Relaxed structures from a DFT study of a vacancy of Si next to interstitial H in SiC (P63mc); 4H polytype

They can include metastable forms, forms that only their symmetry keeps from distorting, and reference structures, such as a clean host or a free molecule. Many lattices were held, and may come from another functional. Learned potentials proposed many of the starting structures, and made any amorphous part.

A supercell with the defect (48 C, 1 H and 47 Si atoms, charge -1, net moment 2 μB), relaxed in r2SCAN:
96
Lattice="9.2337 5.3311 0 -9.2337 5.3311 0 0 5.3311 10.0772" pbc="T T T"
Si -0.003 0.003 0.003
Si -4.613 2.669 0.003
Si -1.538 2.675 0.012
Si 1.536 2.669 0.004
Si -6.152 5.333 0.003
Si -3.07 5.325 0.006
Si -0.007 5.325 0.011
Si 3.074 5.334 0.003
Si 6.159 5.335 0.002
Si -4.616 7.993 0.002
Si -1.538 7.991 0.003
Si 1.539 7.992 0.002
C -1.539 2.53 1.833
C -3.209 5.404 1.829
C 0.125 5.401 1.831
C 1.544 2.663 1.893
C -6.161 5.327 1.894
C 3.087 5.327 1.894
C 6.151 5.327 1.893
C -4.616 8 1.893
C -1.538 8.001 1.892
C 1.54 8.001 1.893
C 4.612 7.993 1.892
C 0.007 10.655 1.894
Si -0.009 1.794 2.516
Si -4.602 4.437 2.519
Si 1.523 4.441 2.516
Si 4.618 4.444 2.519
Si -6.153 7.105 2.518
Si -3.066 7.096 2.519
Si -0.01 7.092 2.518
Si 3.077 7.103 2.517
Si 6.166 7.127 2.517
Si -1.537 9.776 2.516
Si 1.538 9.772 2.519
H -1.534 4.442 3.425
C 1.54 4.441 4.414
C -6.154 7.107 4.415
C -3.076 7.108 4.417
C 0.001 7.108 4.416
C 3.079 7.106 4.414
C 6.156 7.108 4.416
C -4.616 9.772 4.416
C -1.538 9.774 4.413
C 1.541 9.773 4.416
C 4.618 9.771 4.415
C 0.002 12.439 4.416
C -1.538 4.444 4.521
Si -3.083 5.333 5.048
Si 0.006 5.334 5.048
Si 3.076 5.33 5.035
Si -7.696 7.999 5.035
Si -4.615 7.996 5.036
Si -1.538 7.996 5.037
Si 1.538 7.996 5.035
Si 4.619 7.998 5.036
Si 7.695 7.992 5.048
Si -3.077 10.664 5.035
Si 0.001 10.664 5.035
Si 3.081 10.661 5.035
C 0.008 5.334 6.936
C -4.618 7.997 6.926
C -1.539 7.997 6.924
C 1.54 7.997 6.926
C 4.616 7.999 6.924
C -6.157 10.662 6.924
C -3.078 10.662 6.923
C 0 10.662 6.924
C 3.079 10.662 6.924
C 6.147 10.665 6.935
C -1.539 13.322 6.938
C 1.539 13.33 6.924
Si -1.54 6.218 7.557
Si 1.54 6.223 7.564
Si -6.157 8.887 7.558
Si -3.079 8.886 7.558
Si -0.001 8.886 7.559
Si 3.077 8.887 7.559
Si 6.155 8.887 7.561
Si -1.539 11.55 7.564
Si -4.619 11.553 7.553
Si 1.54 11.553 7.554
Si 4.614 11.553 7.564
Si -0.001 14.218 7.561
C -1.539 6.216 9.439
C -3.079 8.885 9.446
C 0.001 8.885 9.446
C -1.539 11.549 9.45
C -4.621 11.555 9.437
C 1.542 11.555 9.437
C 1.54 6.222 9.458
C -6.156 8.888 9.454
C 3.078 8.888 9.454
C 6.155 8.886 9.456
C 4.615 11.554 9.457
C 0 14.217 9.456

A supercell with the defect (48 C, 1 H and 47 Si atoms, charge -1, net moment 2 μB), relaxed in HSE06:
96
Lattice="9.2337 5.3311 0 -9.2337 5.3311 0 0 5.3311 10.0772" pbc="T T T"
Si -0.003 0.003 0.003
Si -4.613 2.669 0.002
Si -1.538 2.674 0.009
Si 1.536 2.669 0.003
Si -6.151 5.333 0.003
Si -3.071 5.326 0.003
Si -0.006 5.326 0.008
Si 3.074 5.334 0.003
Si 6.159 5.335 0.002
Si -4.615 7.993 0.002
Si -1.538 7.991 0.003
Si 1.539 7.992 0.002
C -1.538 2.532 1.832
C -3.209 5.404 1.828
C 0.125 5.4 1.83
C 1.544 2.662 1.893
C -6.161 5.327 1.894
C 3.087 5.327 1.894
C 6.151 5.327 1.894
C -4.616 8 1.894
C -1.538 8.001 1.892
C 1.54 8.001 1.894
C 4.612 7.993 1.892
C 0.007 10.656 1.894
Si -0.008 1.793 2.516
Si -4.604 4.436 2.52
Si 1.525 4.44 2.516
Si 4.618 4.444 2.519
Si -6.152 7.105 2.518
Si -3.067 7.098 2.52
Si -0.01 7.094 2.518
Si 3.076 7.103 2.517
Si 6.165 7.125 2.517
Si -1.537 9.777 2.516
Si 1.538 9.772 2.519
H -1.535 4.441 3.428
C 1.54 4.441 4.414
C -6.154 7.106 4.415
C -3.076 7.108 4.417
C 0.001 7.108 4.417
C 3.079 7.106 4.414
C 6.156 7.108 4.417
C -4.616 9.772 4.416
C -1.538 9.773 4.413
C 1.541 9.772 4.416
C 4.618 9.771 4.415
C 0.002 12.438 4.416
C -1.539 4.443 4.524
Si 0.007 5.334 5.049
Si 3.076 5.329 5.034
Si -7.696 7.999 5.034
Si -4.615 7.996 5.036
Si -1.538 7.995 5.036
Si 1.539 7.996 5.035
Si 4.619 7.998 5.035
Si 7.695 7.991 5.05
Si -3.077 10.664 5.034
Si 0.001 10.664 5.035
Si 3.08 10.661 5.035
Si -3.083 5.333 5.05
C 0.009 5.335 6.937
C -4.619 7.997 6.926
C -1.539 7.996 6.924
C 1.54 7.997 6.926
C 4.616 7.999 6.925
C -6.157 10.662 6.924
C -3.078 10.662 6.923
C 0 10.662 6.923
C 3.079 10.662 6.924
C 6.147 10.666 6.937
C -1.539 13.321 6.939
C 1.539 13.33 6.924
Si -1.54 6.218 7.557
Si 1.54 6.223 7.564
Si -6.157 8.887 7.558
Si -3.079 8.886 7.558
Si 0 8.886 7.558
Si 3.077 8.888 7.559
Si 6.155 8.887 7.562
Si -1.539 11.549 7.564
Si -4.619 11.553 7.552
Si 1.54 11.553 7.553
Si 4.614 11.554 7.564
Si 0 14.218 7.562
C -1.539 6.217 9.439
C -3.079 8.885 9.445
C 0.001 8.885 9.446
C -1.539 11.549 9.449
C -4.621 11.555 9.437
C 1.542 11.555 9.437
C 1.54 6.223 9.458
C -6.157 8.888 9.454
C 3.078 8.888 9.454
C 6.155 8.886 9.457
C 4.615 11.554 9.457
C 0 14.217 9.456

A supercell with the defect (48 C, 1 H and 47 Si atoms, charge -1, net moment 2 μB), relaxed in PBEsol:
96
Lattice="9.2337 5.3311 0 -9.2337 5.3311 0 0 5.3311 10.0772" pbc="T T T"
Si -0.003 0.004 0.004
Si -4.614 2.669 0.003
Si -1.539 2.676 0.012
Si 1.536 2.669 0.004
Si -6.15 5.333 0.004
Si -3.069 5.325 0.01
Si -0.009 5.325 0.013
Si 3.073 5.334 0.004
Si 6.159 5.336 0.003
Si -4.615 7.993 0.003
Si -1.539 7.992 0.003
Si 1.537 7.992 0.003
C -1.54 2.543 1.838
C -3.189 5.393 1.837
C 0.111 5.394 1.837
C 1.545 2.662 1.894
C -6.158 5.326 1.895
C 3.085 5.326 1.895
C 6.151 5.329 1.894
C -4.613 7.999 1.894
C -1.539 8.003 1.892
C 1.538 8 1.894
C 4.61 7.992 1.892
C 0.006 10.658 1.895
Si -0.009 1.796 2.518
Si -4.597 4.437 2.52
Si 1.52 4.44 2.518
Si 4.618 4.443 2.521
Si -6.151 7.104 2.519
Si -3.063 7.091 2.52
Si -0.013 7.091 2.519
Si 3.075 7.103 2.518
Si 6.164 7.129 2.518
Si -1.537 9.778 2.517
Si 1.538 9.773 2.521
H -1.533 4.442 3.394
C 1.541 4.441 4.415
C -6.154 7.107 4.416
C -3.076 7.108 4.417
C 0.001 7.109 4.417
C 3.079 7.106 4.415
C 6.155 7.107 4.416
C -4.616 9.772 4.416
C -1.538 9.774 4.413
C 1.541 9.773 4.416
C 4.618 9.771 4.415
C 0.002 12.438 4.416
C -1.538 4.443 4.505
Si -3.081 5.333 5.045
Si 0.005 5.334 5.045
Si 3.076 5.33 5.035
Si -7.696 7.999 5.035
Si -4.615 7.996 5.036
Si -1.538 7.996 5.036
Si 1.538 7.996 5.036
Si 4.619 7.998 5.036
Si 7.695 7.993 5.045
Si -3.077 10.664 5.035
Si 0.001 10.664 5.035
Si 3.081 10.661 5.036
C 0.007 5.335 6.934
C -4.619 7.997 6.926
C -1.539 7.997 6.924
C 1.54 7.997 6.926
C 4.616 7.999 6.925
C -6.157 10.662 6.924
C -3.078 10.662 6.923
C 0 10.662 6.924
C 3.079 10.662 6.925
C 6.148 10.665 6.934
C -1.539 13.323 6.936
C 1.539 13.33 6.925
Si -1.54 6.219 7.556
Si 1.54 6.223 7.564
Si -6.157 8.887 7.559
Si -3.079 8.886 7.558
Si -0.001 8.886 7.559
Si 3.077 8.887 7.56
Si 6.155 8.888 7.561
Si -4.619 11.553 7.553
Si -1.54 11.55 7.563
Si 1.539 11.553 7.554
Si 4.614 11.553 7.564
Si -0.001 14.219 7.561
C -1.54 6.218 9.44
C -3.08 8.885 9.445
C 0.001 8.886 9.446
C -4.62 11.554 9.439
C -1.54 11.55 9.448
C 1.54 11.554 9.439
C 1.54 6.222 9.458
C -6.157 8.887 9.455
C 3.078 8.887 9.455
C 6.155 8.887 9.456
C 4.614 11.553 9.457
C 0 14.218 9.456

A supercell with the defect (48 C, 1 H and 47 Si atoms, charge -1, net moment 2 μB), relaxed in RPBE:
96
Lattice="9.2337 5.3311 0 -9.2337 5.3311 0 0 5.3311 10.0772" pbc="T T T"
Si -0.003 0.004 0.003
Si -4.613 2.669 0.003
Si -1.539 2.677 0.013
Si 1.536 2.669 0.004
Si -6.15 5.333 0.004
Si -3.068 5.324 0.01
Si -0.009 5.325 0.013
Si 3.073 5.334 0.004
Si 6.159 5.336 0.003
Si -4.615 7.993 0.003
Si -1.539 7.992 0.003
Si 1.537 7.992 0.003
C -1.539 2.55 1.84
C -3.186 5.391 1.837
C 0.106 5.391 1.839
C 1.544 2.662 1.894
C -6.158 5.326 1.895
C 3.084 5.326 1.895
C 6.151 5.329 1.894
C -4.614 7.999 1.894
C -1.538 8.002 1.892
C 1.538 8 1.894
C 4.611 7.992 1.892
C 0.006 10.658 1.895
Si -0.01 1.797 2.517
Si -4.596 4.437 2.52
Si 1.519 4.44 2.517
Si 4.618 4.443 2.52
Si -6.151 7.105 2.519
Si -3.063 7.091 2.519
Si -0.013 7.09 2.518
Si 3.075 7.103 2.517
Si 6.166 7.129 2.518
Si -1.537 9.778 2.517
Si 1.538 9.773 2.521
H -1.536 4.445 3.402
C 1.54 4.441 4.414
C -6.154 7.107 4.415
C -3.076 7.108 4.416
C 0.001 7.109 4.416
C 3.079 7.106 4.414
C 6.155 7.108 4.416
C -4.616 9.772 4.416
C -1.538 9.774 4.413
C 1.541 9.773 4.416
C 4.618 9.771 4.415
C 0.002 12.438 4.416
C -1.538 4.443 4.502
Si -3.081 5.333 5.045
Si 0.005 5.334 5.045
Si 3.076 5.33 5.035
Si -7.696 7.999 5.035
Si -4.615 7.996 5.036
Si -1.538 7.996 5.036
Si 1.538 7.996 5.035
Si 4.619 7.998 5.036
Si 7.695 7.993 5.045
Si -3.077 10.664 5.034
Si 0.001 10.664 5.035
Si 3.081 10.661 5.035
C 0.007 5.334 6.934
C -4.619 7.997 6.926
C -1.539 7.997 6.924
C 1.54 7.997 6.926
C 4.616 7.999 6.925
C -6.157 10.662 6.924
C -3.078 10.662 6.923
C 0 10.662 6.923
C 3.079 10.662 6.925
C 6.149 10.665 6.934
C -1.539 13.323 6.936
C 1.539 13.33 6.925
Si -1.54 6.219 7.556
Si 1.54 6.223 7.564
Si -6.157 8.887 7.559
Si -3.079 8.886 7.558
Si -0.001 8.886 7.559
Si 3.077 8.887 7.56
Si 6.155 8.887 7.561
Si -1.54 11.55 7.563
Si -4.619 11.553 7.553
Si 1.539 11.553 7.554
Si 4.614 11.553 7.564
Si -0.001 14.219 7.561
C -1.54 6.219 9.441
C -3.079 8.885 9.445
C 0 8.886 9.446
C -1.539 11.55 9.449
C -4.619 11.554 9.439
C 1.54 11.553 9.439
C 1.54 6.222 9.458
C -6.157 8.887 9.455
C 3.078 8.887 9.455
C 6.155 8.887 9.456
C 4.614 11.553 9.457
C 0 14.218 9.456
